Relaxed point defects in CaSnO3 (R-3)

Each is one defect in a periodic cell, named by the atoms that it adds and removes. Nearby atoms may have rearranged, and its site needn't be the most stable one. Unless it was free, the lattice is the bulk crystal's, which may come from another functional.

Sn in place of one O atom (Ca12O35Sn13, charge +4), loosely relaxed in r2SCAN:
60
Lattice="2.7512 7.942 -5.0997 8.2536 1.5884 5.0997 8.2536 -1.5884 -5.0997" pbc="T T T"
Ca 11.039 6.145 -8.154
Ca 10.962 3.158 -7.183
O 7.735 3.169 -6.352
O 9.942 1.324 -6.312
O 10.002 5.129 -6.253
O 7.071 6.191 -6.277
O 12.533 6.197 -6.202
Sn 13.776 4.75 -5.293
Sn 8.198 4.836 -5.313
Sn 8.272 1.589 -5.223
Sn 5.478 6.319 -4.901
Sn 16.502 6.359 -4.893
Sn 11.035 6.152 -4.778
O 6.535 1.405 -3.951
O 14.453 3.259 -3.973
O 6.66 4.907 -3.951
O 17.235 8.086 -3.969
O 9.217 0.193 -3.912
O 11.915 1.28 -3.911
O 12.177 4.817 -3.876
O 3.754 5.966 -3.9
O 9.213 5.987 -3.901
O 14.692 6.104 -3.946
O 11.492 7.921 -3.925
O 6.114 8.008 -3.89
O 8.806 2.938 -3.699
Ca 5.4 3.276 -2.997
Ca 8.263 7.919 -2.987
Ca 13.646 7.899 -2.987
Ca 11.04 3.133 -2.912
Sn 8.102 1.353 -2.454
Ca 5.31 -0.065 -2.187
Ca 13.812 4.739 -2.101
Ca 8.233 4.849 -2.066
Ca 11.101 -0.119 -2.038
O 15.449 1.939 -1.289
O 13.155 -0.111 -1.183
O 4.818 4.659 -1.156
O 12.78 6.578 -1.169
O 7.254 6.67 -1.186
O 9.859 7.701 -1.164
O 2.059 -0.112 -1.108
O 4.61 1.819 -1.129
O 9.94 1.771 -1.125
O 7.231 3.001 -1.115
O 12.619 3 -1.135
O 10.275 4.592 -1.093
Sn 2.805 1.539 -0.172
Sn 13.736 1.564 -0.219
Sn 10.995 6.309 -0.19
Sn 8.261 1.665 0.181
Sn 5.444 3.194 0.216
Sn 11.048 3.171 0.236
O 12.125 1.695 1.146
O 11.616 4.84 1.209
O 9.398 6.58 1.195
O 6.582 1.825 1.271
O 9.346 2.824 1.366
Ca 8.296 4.767 1.926
Ca 8.194 1.583 3.227

Sn in place of one O atom (Ca12O35Sn13, charge +6), loosely relaxed in r2SCAN:
60
Lattice="2.7512 7.942 -5.0997 8.2536 1.5884 5.0997 8.2536 -1.5884 -5.0997" pbc="T T T"
Ca 11.028 6.136 -8.189
Ca 10.94 3.189 -7.143
O 7.747 3.16 -6.384
O 9.945 1.266 -6.322
O 9.965 5.213 -6.293
O 7.041 6.183 -6.287
O 12.487 6.158 -6.201
Sn 8.266 1.569 -5.292
Sn 13.766 4.745 -5.29
Sn 8.198 4.842 -5.329
Sn 5.471 6.289 -4.895
Sn 16.484 6.342 -4.902
Sn 11.018 6.117 -4.761
O 14.464 3.233 -3.989
O 11.449 7.922 -3.963
O 17.226 8.091 -4.003
O 11.856 1.254 -3.89
O 9 3.116 -3.909
O 12.197 4.822 -3.856
O 6.677 4.881 -3.947
O 3.748 5.961 -3.894
O 9.197 6.021 -3.909
O 14.686 6.093 -3.948
O 6.094 7.992 -3.901
O 9.149 0.262 -3.8
O 6.665 1.429 -3.78
Ca 5.4 3.296 -2.96
Ca 8.251 7.939 -3.023
Ca 13.623 7.878 -2.976
Ca 11.154 3.159 -2.874
Sn 8.321 1.73 -2.635
Ca 5.322 -0.088 -2.195
Ca 11.081 -0.227 -2.053
Ca 13.839 4.769 -2.089
Ca 8.254 4.951 -2.064
O 15.401 1.929 -1.28
O 13.138 -0.134 -1.213
O 9.733 1.543 -1.212
O 7.314 2.79 -1.235
O 12.751 6.561 -1.167
O 7.212 6.692 -1.206
O 9.821 7.644 -1.193
O 2.017 -0.131 -1.088
O 4.642 1.796 -1.095
O 12.624 3.017 -1.076
O 4.831 4.629 -1.138
O 10.252 4.51 -1.027
Sn 2.821 1.498 -0.195
Sn 13.698 1.513 -0.245
Sn 10.982 6.314 -0.175
Sn 8.281 1.711 0.268
Sn 5.365 3.194 0.271
Sn 11.123 3.235 0.347
O 12.128 1.684 1.158
O 9.399 6.593 1.199
O 6.578 1.87 1.266
O 11.628 4.898 1.271
O 9.406 2.842 1.387
Ca 8.299 4.794 1.902
Ca 8.158 1.549 3.292

Sn in place of one O atom (Ca12O35Sn13, charge -2), loosely relaxed in r2SCAN:
60
Lattice="2.7512 7.942 -5.0997 8.2536 1.5884 5.0997 8.2536 -1.5884 -5.0997" pbc="T T T"
Ca 10.879 5.921 -8.171
O 7.164 5.911 -6.322
O 12.793 6.129 -6.343
O 9.786 1.292 -6.234
O 7.649 2.974 -6.209
O 10.151 4.758 -6.214
Sn 8.362 4.629 -5.265
Sn 13.787 4.786 -5.259
Sn 16.523 6.345 -4.961
Sn 11.002 6.467 -5.007
Sn 5.657 6.276 -4.935
Sn 8.166 1.416 -4.759
O 9.35 -0.262 -4.159
O 6.134 1.483 -4.199
O 6.369 7.987 -4.051
O 17.103 8.04 -4.024
O 11.838 1.343 -3.911
O 8.937 3.135 -3.877
O 6.709 4.863 -3.909
O 12.201 5.211 -3.88
O 3.914 5.963 -3.918
O 9.254 5.968 -3.91
O 14.833 6.015 -3.894
O 14.276 3.359 -3.789
O 11.517 8.158 -3.701
Ca 11.068 3.344 -3.056
Ca 13.555 7.685 -3.122
Ca 16.424 3.229 -2.954
Ca 8.435 7.987 -3.048
Ca 5.6 3.203 -2.859
Ca 4.691 -0.039 -2.202
Ca 10.837 0.075 -2.135
Ca 2.759 4.509 -2.055
Ca 8.339 4.782 -2.113
Ca 13.837 4.769 -1.974
Sn 7.402 0.349 -1.803
O 2.386 -0.179 -1.321
O 13.011 -0.161 -1.255
O 12.629 3.01 -1.281
O 15.5 1.829 -1.158
O 4.47 2.007 -1.171
O 10.091 2.086 -1.208
O 10.402 4.782 -1.169
O 12.825 6.614 -1.165
O 7.382 6.572 -1.137
O 9.978 7.855 -1.088
O 4.718 4.719 -1.03
O 7.091 3.449 -0.891
Sn 13.673 1.536 -0.307
Sn 2.759 1.543 -0.183
Sn 11.078 6.379 -0.155
Sn 8.273 1.869 0.027
Sn 11.066 3.23 0.122
Sn 5.431 3.257 0.308
O 11.931 1.56 0.924
O 11.779 4.827 1.159
O 9.477 6.587 1.217
O 9.335 3.076 1.272
O 6.606 2.05 1.434
Ca 8.416 1.682 3.146

Sn in place of one O atom (Ca12O35Sn13, charge -4), loosely relaxed in r2SCAN:
60
Lattice="2.7512 7.942 -5.0997 8.2536 1.5884 5.0997 8.2536 -1.5884 -5.0997" pbc="T T T"
Ca 10.915 5.859 -8.225
O 12.842 6.105 -6.375
O 7.714 3.057 -6.272
O 7.181 5.928 -6.346
O 10.192 4.811 -6.226
Sn 8.398 4.693 -5.279
Sn 13.798 4.791 -5.265
Sn 5.685 6.292 -4.934
Sn 16.52 6.354 -4.936
Sn 10.98 6.489 -4.944
Sn 8.191 1.443 -4.657
O 9.44 -0.715 -4.314
O 6.511 7.961 -4.092
O 5.746 1.377 -4.011
O 17.073 8.046 -3.995
O 11.8 1.32 -3.937
O 9.136 3.425 -3.889
O 6.711 4.841 -3.936
O 3.983 5.851 -3.853
O 14.831 6.006 -3.879
O 9.2 6.102 -3.896
O 14.236 3.364 -3.796
O 12.232 5.271 -3.846
O 11.457 8.256 -3.572
Ca 11.149 3.358 -3.052
Ca 13.499 7.663 -3.112
Ca 8.499 8.049 -2.998
Ca 5.529 3.238 -2.888
Ca 16.393 3.218 -2.92
Ca 4.745 -0.02 -2.327
Ca 10.764 0.063 -2.175
Ca 8.369 4.757 -2.147
Ca 2.686 4.484 -2.001
Ca 13.886 4.775 -1.942
Sn 7.516 0.309 -1.819
O 2.493 -0.223 -1.398
O 10.061 2.151 -1.277
O 1.581 2.697 -1.279
O 12.614 3.051 -1.274
O 12.981 -0.18 -1.248
O 15.361 1.884 -1.229
O 4.515 1.985 -1.168
O 10.405 4.824 -1.169
O 7.43 6.545 -1.097
O 12.837 6.596 -1.135
O 4.667 4.722 -1.004
O 10.029 7.929 -0.992
O 7.06 3.438 -0.935
Sn 13.619 1.537 -0.301
Sn 2.794 1.473 -0.21
Sn 11.086 6.377 -0.118
Sn 8.241 1.851 0.046
Sn 11.045 3.218 0.113
Sn 5.411 3.254 0.283
O 11.779 1.444 0.843
O 9.291 3.111 1.224
O 11.693 4.811 1.191
O 9.475 6.603 1.249
O 6.586 2.091 1.419
Ca 8.499 1.811 3.291

Sn in place of one O atom (Ca12O35Sn13, charge +3, atomic moments summing to 0.7 μB), loosely relaxed in r2SCAN:
60
Lattice="2.7512 7.942 -5.0997 8.2536 1.5884 5.0997 8.2536 -1.5884 -5.0997" pbc="T T T"
Ca 11.05 6.176 -8.127
Ca 10.949 3.161 -7.181
O 9.921 1.308 -6.37
O 7.729 3.178 -6.37
O 10.026 5.115 -6.235
O 7.119 6.207 -6.234
O 12.567 6.246 -6.211
Sn 8.255 1.578 -5.261
Sn 8.23 4.818 -5.285
Sn 13.752 4.775 -5.294
Sn 5.502 6.318 -4.871
Sn 16.508 6.36 -4.87
Sn 11.02 6.285 -4.776
O 6.485 1.451 -4.057
O 9.25 0.17 -4.005
O 14.425 3.272 -3.978
O 17.236 8.097 -3.957
O 11.901 1.317 -3.949
O 6.663 4.894 -3.931
O 12.159 4.883 -3.907
O 3.754 5.979 -3.886
O 9.214 5.953 -3.851
O 14.709 6.093 -3.924
O 6.144 8.019 -3.887
O 8.822 2.967 -3.767
O 11.575 7.908 -3.625
Ca 11.037 3.189 -2.961
Ca 5.367 3.264 -3.017
Ca 8.281 7.903 -2.96
Ca 13.731 7.891 -2.927
Sn 8.12 1.403 -2.474
Ca 5.365 -0.048 -2.172
Ca 11.115 -0.075 -2.072
Ca 13.805 4.718 -2.103
Ca 8.202 4.827 -2.042
O 15.431 1.931 -1.33
O 13.139 -0.118 -1.158
O 9.927 1.761 -1.171
O 12.574 2.976 -1.171
O 4.823 4.67 -1.17
O 7.263 6.661 -1.16
O 2.094 -0.131 -1.103
O 4.595 1.827 -1.145
O 7.211 2.965 -1.113
O 10.268 4.604 -1.113
O 12.822 6.546 -1.111
O 9.868 7.721 -1.125
Sn 2.794 1.547 -0.183
Sn 13.727 1.578 -0.225
Sn 11.002 6.304 -0.184
Sn 8.199 1.455 0.204
Sn 10.991 3.137 0.204
Sn 5.458 3.19 0.202
O 12.126 1.713 1.153
O 11.581 4.811 1.193
O 9.397 6.562 1.2
O 6.541 1.839 1.318
O 9.277 2.779 1.281
Ca 8.284 4.726 1.883
Ca 8.231 1.581 3.235

Sn in place of one O atom (Ca12O35Sn13, charge +1, atomic moments summing to 0.8 μB), loosely relaxed in r2SCAN:
60
Lattice="2.7512 7.942 -5.0997 8.2536 1.5884 5.0997 8.2536 -1.5884 -5.0997" pbc="T T T"
Ca 11.049 6.227 -8.073
Ca 10.934 3.133 -7.221
O 9.882 1.32 -6.381
O 7.7 3.114 -6.351
O 7.179 6.17 -6.27
O 12.656 6.27 -6.291
O 10.048 4.994 -6.244
Sn 8.264 4.754 -5.285
Sn 13.746 4.817 -5.328
Sn 8.234 1.535 -5.146
Sn 5.557 6.333 -4.895
Sn 16.514 6.372 -4.864
Sn 10.986 6.377 -4.839
O 9.319 0.027 -4.148
O 6.365 1.463 -4.147
O 11.91 1.362 -4.027
O 14.43 3.309 -4.019
O 17.243 8.107 -3.98
O 6.663 4.911 -3.945
O 12.176 4.996 -3.94
O 9.187 5.948 -3.86
O 3.755 6.05 -3.936
O 14.732 6.104 -3.926
O 6.243 8.033 -3.948
O 8.844 3.048 -3.832
O 11.537 7.911 -3.316
Ca 5.39 3.277 -3.063
Ca 11.056 3.253 -3.062
Ca 8.332 7.927 -2.947
Ca 13.732 7.881 -2.937
Ca 5.372 -0.027 -2.244
Ca 11.131 -0.027 -2.181
Sn 8.154 1.52 -2.223
Ca 13.822 4.733 -2.126
Ca 8.218 4.875 -2.071
O 10.105 1.878 -1.376
O 15.451 1.923 -1.326
O 7.051 3.139 -1.305
O 2.223 -0.145 -1.178
O 13.119 -0.11 -1.165
O 4.601 1.841 -1.201
O 12.59 3.018 -1.237
O 4.76 4.723 -1.183
O 10.29 4.661 -1.168
O 7.281 6.687 -1.17
O 12.864 6.532 -1.089
O 9.869 7.756 -1.088
Sn 13.71 1.608 -0.275
Sn 2.81 1.565 -0.238
Sn 11.022 6.32 -0.195
Sn 10.97 3.141 0.117
Sn 5.477 3.23 0.132
Sn 8.16 1.333 0.419
O 12.088 1.696 1.081
O 11.582 4.805 1.152
O 9.386 6.532 1.181
O 9.302 2.804 1.264
O 6.478 1.946 1.389
Ca 8.267 4.703 1.942
Ca 8.314 1.603 3.397

Sn in place of one O atom (Ca12O35Sn13, charge +5, atomic moments summing to 0.7 μB), loosely relaxed in r2SCAN:
60
Lattice="2.7512 7.942 -5.0997 8.2536 1.5884 5.0997 8.2536 -1.5884 -5.0997" pbc="T T T"
Ca 11.032 6.137 -8.164
Ca 10.958 3.164 -7.166
O 7.733 3.173 -6.362
O 9.937 1.298 -6.303
O 9.992 5.151 -6.27
O 7.061 6.207 -6.283
O 12.518 6.182 -6.205
Sn 13.779 4.747 -5.298
Sn 8.196 4.851 -5.331
Sn 8.266 1.597 -5.242
Sn 5.474 6.309 -4.895
Sn 16.499 6.353 -4.894
Sn 11.036 6.126 -4.774
O 14.473 3.24 -3.996
O 6.671 4.902 -3.956
O 17.23 8.089 -3.98
O 11.89 1.273 -3.907
O 6.585 1.407 -3.865
O 12.192 4.804 -3.878
O 3.756 5.956 -3.892
O 9.212 5.997 -3.91
O 14.692 6.094 -3.949
O 11.482 7.906 -3.933
O 6.105 8.006 -3.892
O 9.177 0.229 -3.84
O 8.874 3.011 -3.772
Ca 5.391 3.292 -3.002
Ca 8.262 7.92 -2.996
Ca 13.644 7.886 -2.975
Ca 11.079 3.144 -2.905
Sn 8.204 1.527 -2.511
Ca 5.324 -0.058 -2.195
Ca 13.819 4.74 -2.102
Ca 8.238 4.885 -2.078
Ca 11.099 -0.162 -2.043
O 15.423 1.952 -1.276
O 13.155 -0.119 -1.193
O 9.853 1.701 -1.173
O 7.275 2.899 -1.183
O 4.842 4.643 -1.161
O 12.774 6.566 -1.163
O 7.246 6.679 -1.196
O 9.851 7.685 -1.171
O 2.032 -0.116 -1.088
O 4.618 1.816 -1.121
O 12.608 2.999 -1.114
O 10.262 4.562 -1.073
Sn 2.815 1.524 -0.18
Sn 13.719 1.546 -0.222
Sn 10.99 6.308 -0.185
Sn 8.261 1.659 0.23
Sn 5.409 3.191 0.232
Sn 11.061 3.193 0.27
O 12.117 1.693 1.148
O 11.608 4.854 1.232
O 9.402 6.589 1.2
O 6.572 1.841 1.268
O 9.359 2.824 1.369
Ca 8.304 4.781 1.921
Ca 8.173 1.585 3.268

Sn in place of one O atom (Ca12O35Sn13, charge -1, atomic moments summing to 0.6 μB), loosely relaxed in r2SCAN:
60
Lattice="2.7512 7.942 -5.0997 8.2536 1.5884 5.0997 8.2536 -1.5884 -5.0997" pbc="T T T"
Ca 10.877 5.903 -8.179
O 9.813 1.278 -6.264
O 7.661 3.008 -6.273
O 7.177 5.962 -6.301
O 12.753 6.168 -6.321
O 10.138 4.774 -6.212
Sn 8.351 4.649 -5.268
Sn 13.768 4.794 -5.267
Sn 10.987 6.46 -4.983
Sn 8.186 1.477 -4.896
Sn 5.646 6.279 -4.927
Sn 16.521 6.341 -4.945
O 6.231 1.463 -4.178
O 9.298 -0.119 -4.072
O 6.306 7.999 -3.994
O 17.107 8.042 -4.005
O 11.846 1.348 -3.912
O 8.915 3.122 -3.898
O 6.701 4.859 -3.921
O 12.177 5.18 -3.884
O 3.908 5.953 -3.919
O 9.227 5.987 -3.91
O 14.813 6.025 -3.902
O 14.276 3.358 -3.806
O 11.538 8.15 -3.704
Ca 13.574 7.703 -3.107
Ca 16.427 3.237 -3.021
Ca 11.042 3.318 -3.047
Ca 8.4 7.976 -3.01
Ca 5.587 3.207 -2.872
Ca 4.743 -0.036 -2.203
Ca 10.925 0.058 -2.117
Ca 2.755 4.526 -2.067
Ca 8.318 4.785 -2.111
Ca 13.813 4.762 -2.002
Sn 7.453 0.331 -1.809
O 2.375 -0.155 -1.284
O 12.631 2.996 -1.266
O 13.045 -0.155 -1.238
O 15.503 1.837 -1.204
O 10.079 2.021 -1.194
O 10.389 4.752 -1.168
O 12.829 6.618 -1.171
O 4.513 1.956 -1.133
O 4.724 4.717 -1.051
O 7.362 6.582 -1.14
O 9.972 7.841 -1.083
O 7.096 3.422 -0.894
Sn 13.7 1.542 -0.293
Sn 2.753 1.55 -0.15
Sn 11.078 6.36 -0.165
Sn 8.262 1.854 0.05
Sn 11.061 3.209 0.121
Sn 5.432 3.261 0.302
O 11.964 1.579 0.954
O 11.777 4.813 1.15
O 9.482 6.588 1.215
O 9.332 3.06 1.272
O 6.588 2.002 1.403
Ca 8.405 1.659 3.14

Sn in place of one O atom (Ca12O35Sn13, charge -3, atomic moments summing to 0.7 μB), loosely relaxed in r2SCAN:
60
Lattice="2.7512 7.942 -5.0997 8.2536 1.5884 5.0997 8.2536 -1.5884 -5.0997" pbc="T T T"
Ca 10.907 5.862 -8.223
O 12.842 6.122 -6.377
O 9.805 1.165 -6.279
O 10.172 4.832 -6.259
O 7.182 5.94 -6.347
O 7.699 3.018 -6.219
Sn 8.396 4.703 -5.291
Sn 13.795 4.795 -5.258
Sn 11.004 6.523 -5.033
Sn 5.686 6.281 -4.933
Sn 16.528 6.347 -4.921
Sn 8.221 1.461 -4.677
O 9.439 -0.629 -4.249
O 6.495 7.956 -4.067
O 5.788 1.397 -4.016
O 9.219 6.121 -3.962
O 17.078 8.044 -3.988
O 11.816 1.329 -3.932
O 9.126 3.392 -3.922
O 6.722 4.844 -3.936
O 12.216 5.268 -3.879
O 3.978 5.855 -3.857
O 14.83 6.01 -3.876
O 14.252 3.359 -3.793
O 11.441 8.239 -3.596
Ca 11.14 3.358 -3.054
Ca 13.486 7.656 -3.11
Ca 8.5 8.021 -2.979
Ca 16.401 3.221 -2.929
Ca 5.505 3.261 -2.893
Ca 4.748 -0.024 -2.314
Ca 10.877 0.047 -2.162
Ca 8.353 4.772 -2.161
Sn 7.487 0.391 -1.95
Ca 2.684 4.498 -1.999
Ca 13.871 4.764 -1.95
O 2.467 -0.214 -1.373
O 10.051 2.076 -1.26
O 12.606 3.031 -1.267
O 13.022 -0.173 -1.24
O 15.407 1.896 -1.177
O 4.519 1.972 -1.16
O 10.394 4.792 -1.171
O 7.42 6.559 -1.103
O 12.834 6.585 -1.135
O 4.667 4.734 -1.011
O 10.032 7.911 -0.988
O 7.062 3.449 -0.937
Sn 13.637 1.543 -0.281
Sn 2.803 1.475 -0.185
Sn 11.082 6.357 -0.119
Sn 8.217 1.827 0.046
Sn 11.022 3.191 0.114
Sn 5.414 3.266 0.277
O 11.8 1.451 0.87
O 9.275 3.087 1.239
O 11.673 4.791 1.192
O 9.474 6.593 1.257
O 6.564 2.059 1.399
Ca 8.479 1.782 3.277

Sn in place of one Ca atom (Ca11O36Sn13, charge +2), loosely relaxed in r2SCAN:
60
Lattice="2.7512 7.942 -5.0997 8.2536 1.5884 5.0997 8.2536 -1.5884 -5.0997" pbc="T T T"
Sn 11.009 6.351 -7.992
Ca 10.97 3.111 -7.175
O 10.062 5.112 -6.418
O 12.547 6.154 -6.419
O 7.605 3.077 -6.287
O 7.106 6.178 -6.29
O 9.87 1.368 -6.16
Sn 13.765 4.744 -5.324
Sn 8.225 4.767 -5.331
Sn 8.243 1.582 -4.893
Sn 16.521 6.342 -4.891
Sn 5.492 6.372 -4.893
Sn 11.002 6.353 -4.917
O 8.953 3.278 -3.982
O 12.145 4.958 -3.997
O 9.21 6.073 -4.012
O 14.692 6.132 -3.982
O 11.658 8.034 -4.002
O 9.245 -0.027 -3.855
O 6.471 1.333 -3.922
O 11.937 1.287 -3.909
O 14.398 3.268 -3.942
O 6.611 4.948 -3.944
O 3.6 6.3 -3.863
O 6.179 8.032 -3.917
O 17.422 8.014 -3.868
Ca 5.498 3.185 -2.992
Ca 11.032 3.19 -2.991
Ca 8.273 7.921 -2.994
Ca 13.732 7.974 -2.993
Ca 5.48 0.022 -2.095
Ca 11.074 0.004 -2.066
Ca 8.252 4.756 -2.124
Ca 13.757 4.807 -2.108
O 7.659 -0.157 -1.317
O 2.086 -0.1 -1.152
O 4.53 1.861 -1.163
O 10.067 1.851 -1.179
O 15.555 1.862 -1.162
O 7.127 2.994 -1.183
O 12.646 3.038 -1.156
O 4.819 4.662 -1.173
O 10.337 4.662 -1.168
O 7.285 6.634 -1.181
O 9.864 7.753 -1.168
O 13.151 -0.076 -1.071
O 12.755 6.645 -1.073
Sn 2.771 1.549 -0.167
Sn 8.277 1.608 -0.223
Sn 13.785 1.639 -0.187
Sn 10.952 6.342 -0.18
Sn 5.491 3.163 0.188
Sn 11.024 3.183 0.191
O 6.635 1.723 1.118
O 12.18 1.747 1.167
O 9.243 2.889 1.167
O 11.655 4.902 1.182
O 9.358 6.506 1.179
Ca 8.227 4.73 2.1
Ca 8.245 1.584 3.004

One Ca vacancy (Ca25O78Sn26, charge -2), relaxed in r2SCAN:
129
Lattice="-2.7512 11.1188 5.0997 11.0048 -3.1768 5.0997 8.2536 7.942 -5.0997" pbc="T T T"
Ca 8.271 5.062 -2.177
Ca 5.744 9.374 -2.175
Ca 10.742 9.399 -2.176
O 7.167 3.105 -1.144
O 4.82 4.693 -1.135
O 10.331 4.668 -1.126
O 12.782 6.6 -1.135
O 4.376 7.783 -1.125
O 12.986 9.425 -1.144
O 4.603 11.304 -1.143
O 10.05 11.38 -1.125
O 7.152 12.539 -1.135
O 7.234 6.613 -1.02
O 9.91 7.724 -1.023
O 7.607 9.49 -1.02
Sn 2.749 1.608 -0.211
Sn 16.49 6.347 -0.211
Sn 5.514 15.878 -0.212
Sn 11.008 6.33 -0.109
Sn 5.475 6.365 -0.11
Sn 8.272 11.137 -0.11
Sn 5.505 3.195 0.19
Sn 11.01 3.172 0.204
Sn 2.74 7.942 0.203
Sn 8.251 7.944 0.194
Sn 13.738 7.942 0.19
Sn 5.512 12.698 0.189
Sn 11.005 12.719 0.203
O 3.433 0.092 1.122
O 1.165 1.828 1.103
O 17.089 4.865 1.103
O 17.46 7.697 1.121
O 3.862 16.042 1.121
O 6.495 17.145 1.098
O 12.135 1.741 1.158
O 6.632 1.771 1.16
O 3.734 2.897 1.159
O 9.222 2.918 1.188
O 14.714 2.918 1.153
O 11.694 4.828 1.209
O 0.668 4.861 1.152
O 6.108 4.853 1.241
O 3.832 6.52 1.208
O 14.881 6.557 1.159
O 11.999 7.636 1.239
O 0.937 7.682 1.157
O 3.414 9.616 1.188
O 14.408 9.628 1.162
O 6.646 11.345 1.24
O 12.119 11.298 1.189
O 3.716 12.435 1.161
O 9.229 12.481 1.209
O 6.145 14.381 1.155
O 11.679 14.41 1.158
O 9.369 16.052 1.152
O 9.373 6.516 1.254
O 6.454 7.687 1.255
O 8.927 9.628 1.254
Ca 5.456 0.046 2.129
Ca 2.75 4.7 2.125
Ca 8.219 4.77 2.111
Ca 13.811 4.801 2.125
Ca 11.017 9.505 2.112
Ca 16.49 9.473 2.129
Ca 5.518 9.559 2.111
Ca 2.809 14.316 2.13
Ca 8.195 14.325 2.127
Ca 8.262 1.583 2.988
Ca 13.768 1.602 2.979
Ca 0 6.338 2.978
Ca 10.994 6.333 3.029
Ca 5.485 6.375 3.029
Ca 2.736 11.116 2.989
Ca 8.275 11.124 3.029
Ca 13.757 11.135 2.989
Ca 10.985 15.894 2.978
O 10.014 -1.296 3.885
O 7.105 -0.155 3.919
O 12.637 -0.159 3.866
O 10.346 1.494 3.918
O 7.266 3.423 3.937
O 12.79 3.445 3.938
O 9.855 4.578 3.947
O 2.084 6.262 3.938
O -0.96 8.2 3.863
O 4.533 8.238 3.947
O 1.619 9.354 3.918
O 12.66 9.352 3.938
O -0.628 11.039 3.883
O 10.364 11.016 3.948
O 15.841 11.001 3.918
O 4.828 11.058 3.937
O 1.811 12.988 3.92
O 12.788 12.983 3.919
O 9.879 14.125 3.939
O 15.369 14.09 3.884
O 13.075 15.795 3.866
O 4.373 4.612 3.957
O 7.57 6.257 3.965
O 13.077 6.252 3.957
O 10.053 8.198 3.965
O 7.129 9.377 3.964
O 7.305 12.969 3.957
Sn 5.464 3.157 4.901
Sn 10.997 3.164 4.911
Sn 8.251 7.944 4.932
Sn 13.792 7.924 4.901
Sn 2.737 7.956 4.912
Sn 11.018 12.712 4.912
Sn 5.499 12.752 4.899
Sn 11.006 -0.021 5.271
Sn 8.231 4.745 5.302
Sn -0.023 9.542 5.27
Sn 11.032 9.526 5.301
Sn 5.49 9.561 5.301
Sn 13.771 14.311 5.271
O 9.353 3.312 6.26
O 6.437 4.495 6.256
O 8.898 6.438 6.277
O 6.623 8.138 6.276
O 12.148 8.099 6.257
O 3.687 9.307 6.259
O 9.233 9.258 6.277
O 6.169 11.24 6.256
O 11.712 11.214 6.26
Ca 5.505 6.368 7.2
Ca 10.991 6.356 7.199
Ca 8.257 11.109 7.2
Ca 8.253 7.943 8.153
